Relaxed surfaces of Al5Ni3Be4O16 (P-1)

Miller indices refer to the conventional cell with roughly a = 4.4 Å, b = 9.6 Å, c = 5.4 Å, alpha = 90.0°, beta = 90.0°, gamma = 90.0°. A slab's termination, or an adsorbate's site, needn't be the most stable one. Unless it was free, the lattice is the bulk crystal's, which may come from another functional.

A (001) slab (10 Al, 8 Be, 6 Ni and 32 O atoms, net moment 6 μB), relaxed in r2SCAN with the first 22 atoms held:
56
Lattice="4.4441 0 0 -0.0278 9.5495 0 0 0 25.103" pbc="T T F"
O 0.96 5.37 11.035
Be 0.276 3.881 11.13
Al -0.013 6.947 11.113
O 3.492 8.659 11.135
O 1.171 0.591 11.167
Al 2.207 2.171 11.166
O 3.127 3.871 11.157
Be 1.909 8.632 11.151
O 1.026 3.23 12.445
O 1.186 7.853 12.366
Ni 2.21 4.757 12.512
Ni -0.026 9.532 12.512
O 3.393 6.284 12.579
O 3.233 1.661 12.658
O 0.927 0.855 13.889
Be 2.51 0.882 13.873
Al 4.432 2.567 13.911
O 1.293 5.643 13.867
Be 4.143 5.633 13.894
Al 2.212 7.343 13.857
O 3.248 8.923 13.857
O 3.459 4.145 13.989
O 0.958 3.345 7.086
Ni 2.021 4.747 7.153
O 3.101 6.287 7.176
Be 4.007 5.64 8.323
O 0.88 0.927 8.39
O 1.109 5.796 8.357
O 3.076 8.887 8.427
Al 0.147 2.598 8.515
O 3.349 4.113 8.456
Be 2.342 0.662 8.598
Al 2.274 7.298 8.552
O 3.243 1.547 9.598
Al 4.374 9.496 9.622
O 3.342 6.36 9.697
Ni 2.16 4.764 9.762
O 1.082 7.984 9.828
O 1.041 3.134 9.959
O 3.294 1.494 15.126
O 3.378 6.449 15.091
O 1.131 8.032 15.243
Al 4.403 9.538 15.218
Ni 2.176 4.751 15.343
O 0.98 3.068 15.505
Be 0.086 4.053 16.393
Al 0.1 7.013 16.396
Al 2.349 2.103 16.536
O 3.389 8.602 16.538
O 1.15 0.627 16.565
O 0.825 5.386 16.573
O 3.049 3.797 16.682
Be 1.83 8.689 16.667
O 0.911 7.99 17.778
Ni 4.311 0.012 17.862
O 3.276 1.422 17.959

A (120) slab (20 Al, 16 Be, 12 Ni and 64 O atoms, net moment 12 μB), relaxed in r2SCAN with the first 41 atoms held:
112
Lattice="5.4553 0 0 0.0574 13.0268 0 0 0 27.1576" pbc="T T F"
Be 1.378 9.988 11.512
Be 4.082 0.65 11.918
O 2.919 12.62 11.924
O 5.328 5.976 12.048
O 5.46 12.712 12.062
O 2.813 6.1 12.155
Al 4.167 11.135 12.181
Ni 2.755 8.025 12.326
Ni 5.483 8.025 12.326
Al 1.343 4.915 12.472
O 2.698 9.949 12.498
O 0.05 3.338 12.591
O 0.183 10.074 12.605
Be 1.371 2.372 12.735
O 2.591 3.43 12.729
Be 4.133 6.061 13.141
O 4.076 1.236 13.506
O 1.406 8.056 13.608
O 4.237 7.617 13.652
Al 4.086 3.099 13.82
O 1.356 1.275 13.877
Al 0 0 13.955
Ni 2.728 0 13.955
O 4.156 11.751 14.033
Al 1.427 9.928 14.09
O 4.106 4.97 14.303
O 1.276 5.41 14.258
O 1.437 11.791 14.405
Be 1.38 6.965 14.769
O 2.922 9.597 15.182
Be 4.141 10.654 15.176
O 5.33 2.953 15.305
O 5.463 9.689 15.32
O 2.815 3.078 15.413
Al 4.169 8.112 15.439
Ni 0.03 5.002 15.584
Ni 2.758 5.002 15.584
Al 1.346 1.892 15.73
O 0.052 0.315 15.849
O 2.7 6.927 15.756
O 0.185 7.051 15.863
O 4.108 7.285 6.995
O 1.271 1.262 7.053
O 1.361 7.188 7.349
Ni 2.754 6.014 7.447
O 4.161 4.814 7.481
Al 5.405 6.089 7.567
O 4.095 10.765 7.63
Al 4.069 8.944 7.651
Al 1.393 2.764 7.834
O 1.379 4.689 7.789
O 1.384 11.41 7.805
Be 1.317 0.087 8.03
Be 4.131 3.734 8.621
O 2.972 2.633 8.657
O 5.39 2.726 8.878
O 2.816 8.947 8.928
O 5.376 8.93 8.874
Ni 5.482 11.045 8.974
Ni 2.747 11.053 8.982
Al 4.063 1.136 9.1
O 0.041 0.055 9.226
O 2.611 0.068 9.204
Al 1.376 7.858 9.199
O 0.079 6.302 9.392
O 2.615 6.347 9.446
Be 1.389 5.324 9.452
Be 4.116 9.095 9.958
O 4.075 4.259 10.286
O 4.144 10.666 10.313
O 1.387 11.102 10.344
O 1.358 4.287 10.624
Al 4.089 6.096 10.598
Ni 2.732 3.032 10.728
Al 5.445 3.042 10.74
O 4.107 1.765 10.836
Al 1.437 12.935 10.754
O 1.288 8.407 11.01
O 1.375 1.789 11.14
O 4.103 7.98 11.06
Be 1.41 12.362 15.932
O 2.547 0.409 15.971
Be 4.133 3.014 16.378
O 4.185 11.304 16.739
O 4.223 4.57 16.845
Al 4.032 0.09 16.944
O 1.398 5.005 16.887
O 1.423 11.272 17.035
Ni 2.759 9.979 17.19
O 4.111 8.72 17.332
Al 5.456 10.015 17.264
O 4.156 1.857 17.448
Al 1.337 6.846 17.476
O 1.386 2.349 17.63
O 1.303 8.689 17.745
Be 1.404 3.996 18.173
Be 4.073 7.412 18.243
O 2.863 6.52 18.491
O 5.304 6.537 18.534
Al 4.142 5.061 18.586
O 2.873 0.031 18.738
Ni 2.797 2.051 18.827
Al 1.482 11.85 18.791
O 0.117 0.106 18.901
Ni 0.031 2.077 18.875
O 2.775 3.884 18.983
O 0.065 3.903 19.051
Be 1.396 9.524 19.089
O 2.656 10.409 19.093
O 0.217 10.497 19.077
Be 4.185 0.254 19.56
O 4.116 1.732 20.081
